Relaxed crystal structures

CeVO4Cl (C2/m), relaxed in r2SCAN+U:
{"group": "C2/m", "cell": {"a": 10.139, "b": 7.105, "c": 6.722, "beta": 106.11}, "sites": [["Ce", "4i", 0.2342, 0, 0.1276], ["V", "4i", 0.3628, 0, 0.7288], ["O", "4i", 0.2851, 0, 0.4723], ["O", "4i", 0.4653, 0, 0.2242], ["O", "8j", 0.1918, 0.3145, 0.1453], ["Cl", "4i", 0.0165, 0, 0.7662]]}

LiHgVO4 (P-421m), relaxed in r2SCAN+U:
{"group": "P-42_1m", "cell": {"a": 4.761, "c": 8.522}, "sites": [["Li", "2a", 0, 0, 0], ["Hg", "2c", 0, 0.5, 0.3479], ["V", "2c", 0, 0.5, 0.7661], ["O", "4e", 0.2042, 0.7042, 0.8814], ["O", "4e", 0.2974, 0.7974, 0.3595]]}

LiHgVO4 (Cmcm), relaxed in r2SCAN+U:
{"group": "Cmcm", "cell": {"a": 6.558, "b": 8.57, "c": 6.53}, "sites": [["Hg", "4a", 0, 0, 0], ["V", "4c", 0, 0.353, 0.25], ["Li", "4c", 0, 0.6588, 0.25], ["O", "8f", 0, 0.2437, 0.0237], ["O", "8g", 0.1997, 0.4775, 0.25]]}

LiMnVO4 (P4122), relaxed in r2SCAN+U:
{"group": "P4_122", "cell": {"a": 5.926, "c": 8.369}, "sites": [["Li", "4a", 0, 0.2252, 0], ["V", "4c", 0.2505, 0.2505, 0.375], ["Mn", "4b", 0.5, 0.2374, 0], ["O", "8d", 0.9849, 0.2492, 0.7449], ["O", "8d", 0.2509, 0.5078, 0.0061]]}
